Relaxed structures from a DFT study of ZrCp(NMe2)3 adsorbed on bare C54-TiSi2(001)

They can include metastable forms and reference structures, such as a clean host or a free molecule. Learned potentials proposed many of the starting structures, and made any amorphous part.

A slab (C11H23N3Si64Ti32Zr), relaxed in r2SCAN+rVV10 with the first 48 atoms held:
134
Lattice="12.5473 0 0 -1.763 12.492 0 0 0 30" pbc="T T F"
Si 4.962 0.254 5
Ti 2.242 0.781 5
Si 12.07 1.307 5
Si 9.447 1.816 5
Ti 6.727 2.342 5
Si 4.008 2.869 5
Si 1.384 3.377 5
Ti 11.212 3.904 5
Si 8.493 4.43 5
Si 5.869 4.939 5
Ti 3.15 5.465 5
Si 0.43 5.992 5
Si 10.354 6.5 5
Ti 7.635 7.027 5
Si 4.915 7.553 5
Si 2.292 8.062 5
Ti -0.428 8.588 5
Si 9.4 9.115 5
Si 6.776 9.623 5
Ti 4.057 10.15 5
Si 1.337 10.676 5
Si -1.286 11.184 5
Ti 8.542 11.711 5
Si 5.822 12.238 5
Ti 0 0 7.127
Si 9.828 0.527 7.127
Si 7.204 1.035 7.127
Ti 4.485 1.562 7.127
Si 1.765 2.088 7.127
Si 11.689 2.596 7.127
Ti 8.97 3.123 7.127
Si 6.25 3.65 7.127
Si 3.627 4.158 7.127
Ti 0.907 4.684 7.127
Si 10.735 5.211 7.127
Si 8.112 5.719 7.127
Ti 5.392 6.246 7.127
Si 2.673 6.773 7.127
Si 0.049 7.281 7.127
Ti 9.877 7.808 7.127
Si 7.157 8.334 7.127
Si 4.534 8.842 7.127
Ti 1.815 9.369 7.127
Si -0.905 9.896 7.127
Si 9.019 10.404 7.127
Ti 6.299 10.931 7.127
Si 3.58 11.457 7.127
Si 0.956 11.965 7.127
Ti 6.284 0.005 9.246
Si 4.482 5.179 9.227
Ti 8.07 9.368 9.242
Si 2.717 10.445 9.246
Si 9.892 11.398 9.226
Si 3.534 0.552 9.251
Si 0.913 1.061 9.325
Ti 10.747 1.564 9.346
Si 8.059 2.059 9.251
Si 5.413 2.544 9.289
Ti 2.687 3.138 9.303
Si 9.882 4.175 9.254
Ti 7.177 4.689 9.35
Ti 11.659 6.239 9.285
Si 8.936 6.829 9.274
Si 6.293 7.315 9.255
Ti 3.604 7.82 9.325
Si 0.896 8.312 9.292
Si 10.821 8.803 9.272
Si 5.35 9.943 9.281
Ti 0.022 10.931 9.261
Si 7.24 11.919 9.282
Si -0.028 3.666 9.371
Si 1.822 5.721 9.362
Si 3.25 1.769 11.333
Si 4.141 6.3 11.29
Si 3.1 9.341 11.345
Si 0.52 9.59 11.345
Si 9.452 12.478 11.294
Ti 8.554 0.719 11.367
Si 7.65 3.139 11.394
Si 10.171 3.078 11.378
Ti 5.02 3.893 11.379
Ti 9.293 5.49 11.352
Si 6.66 6.224 11.404
Si 11.132 7.545 11.375
Si 8.506 8.151 11.446
Ti 5.782 8.647 11.371
Ti 10.382 10.106 11.399
Ti 2.209 11.752 11.394
Si -0.493 12.244 11.388
Si 5.835 1.207 11.467
Si 2.188 4.432 11.506
Si -0.472 5.032 11.54
Si 7.676 10.543 11.474
Si 4.9 11.296 11.456
Ti 1.39 7.057 11.6
Ti 0.453 2.317 11.664
H 4.067 4.564 13.363
N 0.475 1.864 13.621
H 10.933 1.495 13.694
N 1.657 7.091 13.747
H 3.701 6.479 13.836
H 2.545 1.86 14.034
Zr 0.873 4.905 14.013
H 1.408 9.178 14.021
H 11.958 0.109 14.089
H 10.324 6.052 14.098
H 3.433 8.211 14.056
H -0.1 8.256 14.069
H 1.735 0.291 14.223
C 11.858 1.203 14.194
H 4.344 3.044 14.287
H 10.677 3.41 14.344
C 3.029 7.21 14.275
C 1.628 1.381 14.365
C 4.024 4.099 14.362
C 0.951 8.237 14.351
C 11 5.554 14.78
N 2.692 4.227 14.928
C 11.188 4.163 14.92
H 4.777 4.615 14.978
H 11.75 1.413 15.266
H 1.51 1.56 15.442
H 3.038 7.07 15.365
H 1.035 8.203 15.444
C -0.725 6.198 15.724
C -0.411 3.952 15.949
H -0.684 7.256 15.902
H -0.056 2.996 16.299
C 2.848 3.797 16.314
H 3.354 2.82 16.364
C -0.012 5.217 16.439
H 1.903 3.697 16.834
H 3.477 4.502 16.88
H 0.693 5.41 17.232

A slab (C11H23N3Si64Ti32Zr), relaxed in r2SCAN+rVV10 with the first 48 atoms held:
134
Lattice="12.5473 0 0 -1.763 12.492 0 0 0 30" pbc="T T F"
Si 4.962 0.254 5
Ti 2.242 0.781 5
Si 12.07 1.307 5
Si 9.447 1.816 5
Ti 6.727 2.342 5
Si 4.008 2.869 5
Si 1.384 3.377 5
Ti 11.212 3.904 5
Si 8.493 4.43 5
Si 5.869 4.939 5
Ti 3.15 5.465 5
Si 0.43 5.992 5
Si 10.354 6.5 5
Ti 7.635 7.027 5
Si 4.915 7.553 5
Si 2.292 8.062 5
Ti -0.428 8.588 5
Si 9.4 9.115 5
Si 6.776 9.623 5
Ti 4.057 10.15 5
Si 1.337 10.676 5
Si -1.286 11.184 5
Ti 8.542 11.711 5
Si 5.822 12.238 5
Ti 0 0 7.127
Si 9.828 0.527 7.127
Si 7.204 1.035 7.127
Ti 4.485 1.562 7.127
Si 1.765 2.088 7.127
Si 11.689 2.596 7.127
Ti 8.97 3.123 7.127
Si 6.25 3.65 7.127
Si 3.627 4.158 7.127
Ti 0.907 4.684 7.127
Si 10.735 5.211 7.127
Si 8.112 5.719 7.127
Ti 5.392 6.246 7.127
Si 2.673 6.773 7.127
Si 0.049 7.281 7.127
Ti 9.877 7.808 7.127
Si 7.157 8.334 7.127
Si 4.534 8.842 7.127
Ti 1.815 9.369 7.127
Si -0.905 9.896 7.127
Si 9.019 10.404 7.127
Ti 6.299 10.931 7.127
Si 3.58 11.457 7.127
Si 0.956 11.965 7.127
Si 0.891 1.077 9.236
Ti 2.697 3.134 9.245
Si 9.874 4.179 9.237
Ti -0.878 6.247 9.24
Si 2.738 10.428 9.236
Si 3.558 0.58 9.281
Ti 10.783 1.549 9.323
Si 8.071 2.019 9.3
Si 5.445 2.559 9.275
Si -0.028 3.701 9.271
Ti 7.19 4.661 9.317
Si 4.482 5.198 9.265
Si 1.854 5.68 9.277
Si 8.942 6.803 9.27
Si 6.283 7.338 9.285
Ti 3.581 7.812 9.336
Si 0.884 8.317 9.258
Ti 8.089 9.36 9.252
Si 5.362 9.908 9.339
Ti 0.04 10.94 9.342
Si 9.879 11.386 9.282
Si 7.228 11.961 9.328
Ti 4.503 12.486 9.255
Si 10.791 8.826 9.362
Si 11.417 0.11 11.324
Si 10.286 3.077 11.32
Si 6.699 6.134 11.339
Si 3.007 9.307 11.338
Si 1.431 0.075 11.356
Si 5.725 1.275 11.385
Ti 0.419 2.416 11.354
Si 7.725 3.178 11.407
Ti 5.033 3.886 11.391
Si 2.297 4.363 11.437
Si -0.441 5.022 11.44
Ti 9.356 5.471 11.369
Si 4.148 6.337 11.392
Ti 1.418 6.987 11.373
Si 8.573 8.053 11.37
Si 0.429 9.402 11.384
Si 7.653 10.59 11.379
Si 4.919 11.225 11.429
Ti 2.197 11.74 11.358
Si 3.152 1.998 11.505
Si 11.219 7.359 11.479
Ti 8.567 0.642 11.619
Ti 5.88 8.662 11.616
Ti 10.229 10.095 11.672
H 10.833 1.127 13.701
N 8.859 0.343 13.801
H 4.031 8.402 13.829
N 6.11 8.877 13.812
H -0.719 11.174 13.779
H 9.576 2.339 13.926
N 9.929 10.201 13.856
H 7.246 1.719 14.003
H 5.964 6.757 13.96
H 7.607 7.386 14.025
H -1.165 8.655 14.06
H 4.401 10.107 14.094
C 9.887 1.325 14.205
H 9.716 8.114 14.221
Zr 7.638 10.604 14.158
H 10.484 12.241 14.168
H 6.81 0.036 14.286
C 6.58 7.579 14.34
C 4.737 9.092 14.312
C 10.874 11.237 14.323
C 7.596 0.776 14.439
C 10.396 8.934 14.451
H 10.067 1.33 15.283
H 6.539 7.532 15.431
H 4.653 8.918 15.389
H -1.428 11.107 15.382
H 7.731 0.945 15.513
H 10.497 9.029 15.539
C 8.146 9.55 16.521
C 6.749 9.685 16.542
C 6.422 11.048 16.529
H 8.685 8.617 16.551
H 6.045 8.878 16.605
C 8.697 10.854 16.562
H 9.74 11.104 16.642
H 5.425 11.46 16.551
C 7.635 11.77 16.573
H 9.49 0.345 16.669

A slab (C11H23N3Si64Ti32Zr), relaxed in r2SCAN+rVV10 with the first 48 atoms held:
134
Lattice="12.5473 0 0 -1.763 12.492 0 0 0 30" pbc="T T F"
Si 4.962 0.254 5
Ti 2.242 0.781 5
Si 12.07 1.307 5
Si 9.447 1.816 5
Ti 6.727 2.342 5
Si 4.008 2.869 5
Si 1.384 3.377 5
Ti 11.212 3.904 5
Si 8.493 4.43 5
Si 5.869 4.939 5
Ti 3.15 5.465 5
Si 0.43 5.992 5
Si 10.354 6.5 5
Ti 7.635 7.027 5
Si 4.915 7.553 5
Si 2.292 8.062 5
Ti -0.428 8.588 5
Si 9.4 9.115 5
Si 6.776 9.623 5
Ti 4.057 10.15 5
Si 1.337 10.676 5
Si -1.286 11.184 5
Ti 8.542 11.711 5
Si 5.822 12.238 5
Ti 0 0 7.127
Si 9.828 0.527 7.127
Si 7.204 1.035 7.127
Ti 4.485 1.562 7.127
Si 1.765 2.088 7.127
Si 11.689 2.596 7.127
Ti 8.97 3.123 7.127
Si 6.25 3.65 7.127
Si 3.627 4.158 7.127
Ti 0.907 4.684 7.127
Si 10.735 5.211 7.127
Si 8.112 5.719 7.127
Ti 5.392 6.246 7.127
Si 2.673 6.773 7.127
Si 0.049 7.281 7.127
Ti 9.877 7.808 7.127
Si 7.157 8.334 7.127
Si 4.534 8.842 7.127
Ti 1.815 9.369 7.127
Si -0.905 9.896 7.127
Si 9.019 10.404 7.127
Ti 6.299 10.931 7.127
Si 3.58 11.457 7.127
Si 0.956 11.965 7.127
Si 8.06 2.057 9.227
Ti 11.647 6.245 9.242
Si 6.295 7.322 9.246
Si 0.922 8.274 9.226
Ti 8.099 9.373 9.246
Ti 6.265 0.015 9.304
Si 0.913 1.051 9.254
Ti 10.755 1.565 9.35
Ti 2.689 3.116 9.284
Si -0.033 3.706 9.274
Si 9.871 4.191 9.254
Ti 7.181 4.697 9.325
Si 4.473 5.191 9.293
Si 1.851 5.681 9.271
Si 8.927 6.82 9.281
Ti 3.599 7.808 9.258
Si 10.818 8.796 9.282
Si 5.349 9.919 9.25
Si 2.729 10.427 9.327
Ti 0.015 10.933 9.345
Si 9.873 11.428 9.251
Si 7.228 11.913 9.288
Si 3.551 0.542 9.37
Si 5.399 2.598 9.361
Si 7.718 3.177 11.29
Si 6.676 6.216 11.344
Si 4.095 6.473 11.347
Si 0.483 9.356 11.293
Si 5.065 11.135 11.332
Si 11.229 0.017 11.393
Ti 8.597 0.769 11.378
Ti 0.324 2.367 11.352
Si 10.239 3.101 11.403
Si 2.163 4.425 11.373
Si -0.464 5.027 11.447
Ti 9.359 5.523 11.372
Ti 1.411 6.983 11.4
Ti 5.789 8.629 11.395
Si 3.089 9.113 11.391
Ti 10.37 10.089 11.367
Si -0.56 12.445 11.38
Si 5.763 1.311 11.505
Si 3.106 1.906 11.537
Si 11.252 7.422 11.472
Si 8.48 8.171 11.455
Si 7.651 10.577 11.467
Ti 4.964 3.934 11.599
Ti 2.268 11.684 11.665
H 7.635 1.428 13.36
N 2.297 11.221 13.619
N 5.224 3.972 13.745
H 0.212 10.835 13.698
H 7.268 3.357 13.836
Zr 4.441 1.785 14.008
H 4.978 6.057 14.033
H 4.368 11.237 14.028
H 1.321 2.886 14.072
H 3.468 5.137 14.062
H 7.001 5.09 14.055
H 1.248 9.46 14.1
H 3.572 9.662 14.228
C 1.14 10.554 14.198
H 1.715 0.252 14.345
C 6.596 4.089 14.274
H 6.148 12.412 14.302
C 7.592 0.975 14.364
C 4.517 5.114 14.352
C 3.456 10.752 14.363
C 2.005 2.405 14.759
C 2.213 1.018 14.914
N 6.26 1.112 14.928
H 8.345 1.498 14.975
H 1.033 10.771 15.269
H 6.605 3.95 15.364
H 4.592 5.072 15.446
H 3.338 10.937 15.439
C 2.816 3.071 15.696
C 3.162 0.833 15.946
H 2.841 4.132 15.861
C 6.417 0.702 16.32
H 1.767 12.378 16.307
C 3.542 2.109 16.423
H 5.154 12.215 16.385
H 5.472 0.617 16.844
H 7.051 1.412 16.874
H 4.242 2.321 17.216

A slab (C11H23N3Si64Ti32Zr), relaxed in r2SCAN+rVV10 with the first 48 atoms held:
134
Lattice="12.5473 0 0 -1.763 12.492 0 0 0 30" pbc="T T F"
Si 4.962 0.254 5
Ti 2.242 0.781 5
Si 12.07 1.307 5
Si 9.447 1.816 5
Ti 6.727 2.342 5
Si 4.008 2.869 5
Si 1.384 3.377 5
Ti 11.212 3.904 5
Si 8.493 4.43 5
Si 5.869 4.939 5
Ti 3.15 5.465 5
Si 0.43 5.992 5
Si 10.354 6.5 5
Ti 7.635 7.027 5
Si 4.915 7.553 5
Si 2.292 8.062 5
Ti -0.428 8.588 5
Si 9.4 9.115 5
Si 6.776 9.623 5
Ti 4.057 10.15 5
Si 1.337 10.676 5
Si -1.286 11.184 5
Ti 8.542 11.711 5
Si 5.822 12.238 5
Ti 0 0 7.127
Si 9.828 0.527 7.127
Si 7.204 1.035 7.127
Ti 4.485 1.562 7.127
Si 1.765 2.088 7.127
Si 11.689 2.596 7.127
Ti 8.97 3.123 7.127
Si 6.25 3.65 7.127
Si 3.627 4.158 7.127
Ti 0.907 4.684 7.127
Si 10.735 5.211 7.127
Si 8.112 5.719 7.127
Ti 5.392 6.246 7.127
Si 2.673 6.773 7.127
Si 0.049 7.281 7.127
Ti 9.877 7.808 7.127
Si 7.157 8.334 7.127
Si 4.534 8.842 7.127
Ti 1.815 9.369 7.127
Si -0.905 9.896 7.127
Si 9.019 10.404 7.127
Ti 6.299 10.931 7.127
Si 3.58 11.457 7.127
Si 0.956 11.965 7.127
Ti 6.284 0.005 9.245
Si 4.485 5.176 9.227
Ti 8.071 9.368 9.242
Si 2.717 10.444 9.246
Si 9.894 11.396 9.224
Si 3.535 0.552 9.25
Si 0.911 1.062 9.321
Ti 10.747 1.565 9.347
Si 8.058 2.06 9.251
Si 5.413 2.545 9.29
Ti 2.687 3.138 9.301
Si 9.882 4.178 9.253
Ti 7.178 4.688 9.349
Ti 11.661 6.238 9.286
Si 8.937 6.828 9.275
Si 6.295 7.313 9.255
Ti 3.606 7.82 9.323
Si 0.898 8.307 9.29
Si 10.823 8.799 9.273
Si 5.351 9.943 9.282
Ti 0.022 10.929 9.262
Si 7.24 11.919 9.283
Si -0.029 3.669 9.372
Si 1.823 5.72 9.36
Si 3.234 1.765 11.332
Si 4.141 6.3 11.287
Si 3.106 9.342 11.344
Si 0.524 9.579 11.342
Si 9.446 12.472 11.291
Ti 8.552 0.719 11.366
Si 7.647 3.141 11.395
Si 10.168 3.081 11.374
Ti 5.014 3.89 11.386
Ti 9.292 5.491 11.357
Si 6.659 6.22 11.404
Si 11.134 7.54 11.381
Si 8.508 8.151 11.445
Ti 5.783 8.646 11.371
Ti 10.385 10.104 11.398
Ti 2.206 11.751 11.392
Si -0.502 12.249 11.382
Si 5.83 1.206 11.465
Si 2.185 4.425 11.501
Si 7.678 10.54 11.476
Si 4.897 11.298 11.457
Si -0.473 5.041 11.556
Ti 1.401 7.053 11.6
Ti 0.442 2.316 11.659
H 4.102 4.586 13.341
N 0.428 1.853 13.612
H 10.874 1.566 13.671
N 1.685 7.081 13.75
H 3.726 6.461 13.849
H 2.493 1.788 14.044
Zr 0.912 4.897 14.019
H 1.417 9.172 13.982
H 11.841 0.133 14.052
H -0.08 8.231 14.091
H 3.466 8.195 14.058
H 1.639 0.237 14.206
C 11.784 1.228 14.171
H 4.367 3.005 14.167
H 10.445 6.181 14.208
H 10.666 3.515 14.344
C 4.06 4.057 14.309
C 3.055 7.198 14.281
C 0.979 8.233 14.343
C 1.56 1.329 14.36
N 2.734 4.168 14.892
C 11.219 4.219 14.943
H 4.824 4.526 14.949
C 11.098 5.624 14.866
H 11.677 1.426 15.245
H 1.437 1.496 15.438
H 3.061 7.066 15.372
H 1.093 8.228 15.434
C -0.582 6.184 15.824
C -0.374 3.92 15.946
H -0.483 7.229 16.049
H 3.408 2.692 16.251
H -0.061 2.935 16.253
C 2.9 3.669 16.254
C 0.092 5.14 16.483
H 1.957 3.538 16.771
H 3.528 4.346 16.852
H 0.818 5.265 17.271

A slab (C11H23N3Si64Ti32Zr), relaxed in rev-vdW-DF2 with the first 48 atoms held:
134
Lattice="12.6175 0 0 -1.7729 12.5619 0 0 0 30.168" pbc="T T F"
Si 4.99 0.255 5.028
Ti 2.255 0.785 5.028
Si 12.138 1.314 5.028
Si 9.5 1.826 5.028
Ti 6.765 2.355 5.028
Si 4.03 2.885 5.028
Si 1.392 3.396 5.028
Ti 11.275 3.926 5.028
Si 8.541 4.455 5.028
Si 5.902 4.967 5.028
Ti 3.168 5.496 5.028
Si 0.432 6.026 5.028
Si 10.412 6.536 5.028
Ti 7.678 7.066 5.028
Si 4.942 7.595 5.028
Si 2.305 8.107 5.028
Ti -0.43 8.636 5.028
Si 9.453 9.166 5.028
Si 6.814 9.677 5.028
Ti 4.08 10.207 5.028
Si 1.344 10.736 5.028
Si -1.293 11.247 5.028
Ti 8.59 11.777 5.028
Si 5.855 12.306 5.028
Ti 0 0 7.167
Si 9.883 0.53 7.167
Si 7.244 1.041 7.167
Ti 4.51 1.571 7.167
Si 1.775 2.1 7.167
Si 11.755 2.611 7.167
Ti 9.02 3.141 7.167
Si 6.285 3.67 7.167
Si 3.647 4.181 7.167
Ti 0.912 4.71 7.167
Si 10.795 5.24 7.167
Si 8.157 5.751 7.167
Ti 5.422 6.281 7.167
Si 2.688 6.811 7.167
Si 0.049 7.322 7.167
Ti 9.932 7.852 7.167
Si 7.197 8.381 7.167
Si 4.559 8.892 7.167
Ti 1.825 9.421 7.167
Si -0.91 9.951 7.167
Si 9.069 10.462 7.167
Ti 6.334 10.992 7.167
Si 3.6 11.521 7.167
Si 0.961 12.032 7.167
Si 3.581 0.584 9.328
Si 0.894 1.073 9.289
Si 5.465 2.585 9.32
Ti 2.709 3.152 9.298
Si -0.021 3.72 9.32
Si 9.924 4.196 9.29
Si 4.509 5.237 9.32
Si 1.859 5.717 9.325
Ti -0.882 6.281 9.293
Si 9.002 6.838 9.32
Si 6.318 7.37 9.343
Si 0.891 8.371 9.311
Ti 8.137 9.411 9.301
Si 2.75 10.48 9.289
Si 9.943 11.457 9.34
Ti 4.527 12.557 9.317
Ti 10.839 1.557 9.364
Si 8.116 2.041 9.358
Ti 7.23 4.687 9.356
Ti 3.601 7.858 9.379
Si 10.845 8.877 9.416
Si 5.401 9.954 9.386
Ti 0.042 11 9.382
Si 7.257 12.03 9.374
Si 1.416 0.03 11.423
Si 11.441 0.127 11.394
Si 5.733 1.316 11.441
Ti 0.423 2.415 11.407
Si 10.347 3.074 11.387
Ti 5.039 3.919 11.445
Ti 9.42 5.496 11.424
Si 6.75 6.132 11.407
Ti 1.42 7.036 11.427
Si 8.625 8.09 11.432
Si 3.018 9.345 11.407
Si 7.691 10.659 11.434
Ti 2.214 11.804 11.408
Si 7.753 3.224 11.475
Si 2.286 4.403 11.498
Si -0.42 5.034 11.502
Si 4.174 6.406 11.459
Si 11.281 7.398 11.546
Si 0.413 9.475 11.454
Si 4.962 11.252 11.488
Si 3.16 1.991 11.564
Ti 8.607 0.646 11.665
Ti 5.939 8.706 11.671
Ti 10.269 10.164 11.725
H 10.867 1.116 13.792
N 8.87 0.362 13.855
H 4.064 8.41 13.878
N 6.145 8.924 13.871
N 9.946 10.269 13.92
H -0.744 11.206 13.886
H 7.256 1.76 14.014
H 9.615 2.362 13.954
H 6.02 6.791 14.01
H 7.669 7.442 14.059
H 11.389 8.694 14.09
H 4.409 10.134 14.145
Zr 7.645 10.688 14.221
H 10.528 12.312 14.223
H 6.796 0.064 14.278
C 9.902 1.342 14.268
H 9.705 8.17 14.269
C 6.636 7.624 14.39
C 4.762 9.117 14.368
C 10.898 11.295 14.404
C 7.589 0.804 14.459
C 10.404 8.985 14.499
H 10.055 1.373 15.359
H 7.686 0.971 15.546
H 6.609 7.569 15.49
H 4.674 8.94 15.453
H -1.508 11.174 15.482
H 10.524 9.068 15.594
C 8.183 9.694 16.606
C 6.776 9.753 16.595
C 8.665 11.031 16.638
C 6.375 11.103 16.558
H 5.35 11.466 16.556
C 7.551 11.89 16.623
H 9.357 0.407 16.712
H 8.774 8.785 16.665
H 6.111 8.903 16.661
H 9.699 11.344 16.737

A slab (C11H23N3Si64Ti32Zr), relaxed in vdW-DF2 with the first 48 atoms held:
134
Lattice="12.8861 0 0 -1.8106 12.8293 0 0 0 30.81" pbc="T T F"
Si 5.096 0.261 5.135
Ti 2.303 0.802 5.135
Si 12.396 1.342 5.135
Si 9.702 1.865 5.135
Ti 6.909 2.405 5.135
Si 4.116 2.946 5.135
Si 1.421 3.468 5.135
Ti 11.515 4.009 5.135
Si 8.722 4.55 5.135
Si 6.028 5.072 5.135
Ti 3.235 5.613 5.135
Si 0.442 6.154 5.135
Si 10.634 6.676 5.135
Ti 7.841 7.217 5.135
Si 5.048 7.757 5.135
Si 2.354 8.28 5.135
Ti -0.44 8.82 5.135
Si 9.654 9.361 5.135
Si 6.959 9.883 5.135
Ti 4.166 10.424 5.135
Si 1.373 10.964 5.135
Si -1.321 11.486 5.135
Ti 8.773 12.027 5.135
Si 5.979 12.568 5.135
Ti 0 0 7.319
Si 10.093 0.541 7.319
Si 7.399 1.063 7.319
Ti 4.606 1.604 7.319
Si 1.813 2.144 7.319
Si 12.005 2.666 7.319
Ti 9.212 3.207 7.319
Si 6.419 3.749 7.319
Si 3.725 4.27 7.319
Ti 0.931 4.811 7.319
Si 11.025 5.352 7.319
Si 8.331 5.873 7.319
Ti 5.538 6.415 7.319
Si 2.745 6.956 7.319
Si 0.05 7.478 7.319
Ti 10.144 8.019 7.319
Si 7.35 8.559 7.319
Si 4.656 9.081 7.319
Ti 1.864 9.622 7.319
Si -0.929 10.163 7.319
Si 9.262 10.685 7.319
Ti 6.469 11.226 7.319
Si 3.677 11.766 7.319
Si 0.982 12.288 7.319
Si 3.779 0.454 9.412
Si 2.893 10.62 9.403
Ti 6.439 0.048 9.511
Si 0.895 1.051 9.471
Ti 11.092 1.567 9.533
Si 5.619 2.652 9.533
Si 0.012 3.775 9.483
Si 10.169 4.239 9.483
Ti 7.386 4.791 9.533
Si 4.593 5.432 9.525
Si 1.868 5.835 9.471
Si 9.264 6.981 9.531
Si 6.453 7.527 9.512
Ti 3.669 8.064 9.535
Si 0.94 8.582 9.499
Si 10.987 9.201 9.539
Ti 8.279 9.616 9.502
Ti 0.116 11.207 9.545
Si 7.447 12.344 9.481
Si 8.214 2.088 9.58
Ti 2.818 3.157 9.604
Ti -0.893 6.459 9.625
Si 5.458 10.195 9.633
Si 10.162 11.674 9.601
Si 2.34 0.594 11.449
Ti 2.589 11.884 11.523
Ti 0.439 2.387 11.598
Si 10.516 3.048 11.567
Ti 5.114 4.123 11.645
Ti 9.533 5.495 11.615
Si 6.848 6.296 11.589
Ti 1.273 7.12 11.615
Si 7.614 11.06 11.562
Si 11.861 0.134 11.656
Si 4.89 1.544 11.676
Si 7.87 3.225 11.711
Si -0.295 4.847 11.729
Si 2.361 4.781 11.67
Si 4.272 6.707 11.669
Si 8.736 8.043 11.662
Si -0.926 8.694 11.706
Si 1.288 9.702 11.68
Si 5.183 11.547 11.712
Ti 8.898 0.72 11.829
Ti 6.176 8.933 11.829
Ti 9.92 10.33 12.139
Si 2.901 2.772 12.71
Si 11.633 6.636 12.83
H 3.982 8.803 13.764
N 8.871 0.438 14.102
N 6.094 9.149 14.086
H 10.874 1.205 14.168
H 7.248 1.849 14.164
H 5.943 7.02 14.342
N 9.777 10.51 14.345
H -1.147 11.391 14.314
H 6.757 0.168 14.371
H 9.624 2.431 14.37
H 7.588 7.649 14.424
H 4.366 10.395 14.4
C 4.642 9.341 14.452
Zr 7.5 10.988 14.545
C 7.531 0.896 14.619
C 9.904 1.403 14.622
H 10.436 12.552 14.551
C 6.554 7.854 14.7
H 9.55 8.405 14.721
H 11.221 8.959 14.672
C 10.768 11.549 14.8
C 10.21 9.226 14.993
H 4.433 8.971 15.46
H 7.549 1.037 15.703
H 10.019 1.353 15.707
H 6.482 7.864 15.79
H 10.931 11.485 15.882
H 10.23 9.327 16.084
C 6.074 11.489 16.933
H 5.081 11.908 16.901
H 5.682 9.31 16.96
C 7.801 9.975 17.011
C 6.394 10.114 16.952
C 7.293 12.211 17.047
H 9.193 0.449 17.147
H 8.337 9.043 17.086
C 8.361 11.286 17.084
H 9.4 11.53 17.226

A slab (C11H23N3Si64Ti32Zr), relaxed in optB88-vdW with the first 48 atoms held:
134
Lattice="12.6778 0 0 -1.7814 12.6219 0 0 0 30.312" pbc="T T F"
Si 5.014 0.257 5.052
Ti 2.265 0.789 5.052
Si 12.195 1.321 5.052
Si 9.545 1.835 5.052
Ti 6.797 2.366 5.052
Si 4.05 2.899 5.052
Si 1.398 3.412 5.052
Ti 11.329 3.945 5.052
Si 8.581 4.476 5.052
Si 5.93 4.99 5.052
Ti 3.183 5.522 5.052
Si 0.434 6.054 5.052
Si 10.462 6.568 5.052
Ti 7.714 7.1 5.052
Si 4.966 7.632 5.052
Si 2.316 8.146 5.052
Ti -0.433 8.677 5.052
Si 9.498 9.21 5.052
Si 6.847 9.723 5.052
Ti 4.099 10.256 5.052
Si 1.351 10.787 5.052
Si -1.299 11.3 5.052
Ti 8.631 11.833 5.052
Si 5.883 12.365 5.052
Ti 0 0 7.201
Si 9.93 0.532 7.201
Si 7.279 1.046 7.201
Ti 4.532 1.578 7.201
Si 1.783 2.11 7.201
Si 11.811 2.623 7.201
Ti 9.063 3.156 7.201
Si 6.315 3.688 7.201
Si 3.665 4.201 7.201
Ti 0.916 4.733 7.201
Si 10.847 5.265 7.201
Si 8.196 5.779 7.201
Ti 5.448 6.311 7.201
Si 2.701 6.843 7.201
Si 0.049 7.357 7.201
Ti 9.98 7.889 7.201
Si 7.231 8.421 7.201
Si 4.581 8.934 7.201
Ti 1.834 9.466 7.201
Si -0.914 9.999 7.201
Si 9.113 10.512 7.201
Ti 6.364 11.045 7.201
Si 3.617 11.576 7.201
Si 0.966 12.089 7.201
Si 3.699 0.501 9.335
Si 0.863 1.139 9.293
Si 9.955 4.193 9.335
Si 1.858 5.776 9.34
Ti 11.763 6.335 9.314
Si 0.855 8.476 9.342
Ti 8.181 9.456 9.344
Si 2.774 10.496 9.312
Ti 4.577 12.613 9.321
Ti 10.931 1.536 9.442
Si 8.162 2.054 9.375
Si 5.457 2.557 9.446
Si -0.049 3.784 9.354
Ti 7.242 4.732 9.401
Si 4.516 5.266 9.389
Si 9.035 6.866 9.356
Si 6.331 7.431 9.369
Ti 3.621 7.888 9.376
Si 10.895 8.939 9.433
Si 5.447 10.01 9.421
Ti -0.014 11.085 9.437
Si 9.922 11.511 9.376
Si 7.339 12.108 9.431
Ti 2.708 3.153 9.486
Si 2.208 0.674 11.3
Si 12.278 0.059 11.389
Si 10.285 3.016 11.419
Ti 9.44 5.494 11.447
Ti 1.367 7.168 11.428
Si 3.085 9.309 11.41
Ti 0.391 2.522 11.454
Si 7.736 3.187 11.485
Ti 5.125 3.981 11.514
Si 6.76 6.264 11.453
Si 4.156 6.479 11.519
Si 11.302 7.504 11.538
Si 8.609 8.082 11.488
Si 0.478 9.641 11.491
Si 7.748 10.766 11.457
Si 5.045 11.389 11.494
Ti 2.4 11.773 11.457
Si 5.846 1.224 11.562
Si 1.97 4.707 11.563
Si -0.537 5.139 11.581
Ti 8.617 0.681 11.694
Ti 5.959 8.818 11.708
Ti 10.254 10.101 11.805
Si 2.982 2.746 12.32
H 11.058 0.98 13.544
H -0.72 11.154 13.806
N 9.051 0.339 13.869
N 6.161 9.05 13.927
H 9.943 2.274 14.022
H 4.049 8.693 13.968
N 10.03 10.216 13.978
H 7.578 1.869 14.125
H 5.871 6.938 14.109
C 10.205 1.217 14.191
H 7.564 7.46 14.162
H 11.432 8.61 14.187
H 4.518 10.392 14.164
Zr 7.759 10.718 14.266
H 10.659 12.247 14.303
H 9.736 8.131 14.351
C 4.796 9.363 14.424
C 11.037 11.228 14.41
H 7 0.226 14.456
C 6.548 7.724 14.476
C 7.859 0.897 14.562
C 10.453 8.927 14.581
H 10.533 1.13 15.236
H 4.707 9.239 15.512
H -1.342 11.066 15.458
H 8.055 1.07 15.63
H 6.508 7.697 15.573
H 10.558 9.018 15.673
H 8.696 8.688 16.696
C 8.212 9.656 16.654
C 6.822 9.878 16.689
C 8.847 10.927 16.669
H 9.91 11.111 16.736
C 6.58 11.263 16.654
H 5.608 11.74 16.684
C 7.842 11.912 16.673
H 9.786 0.355 16.751
H 6.067 9.113 16.775
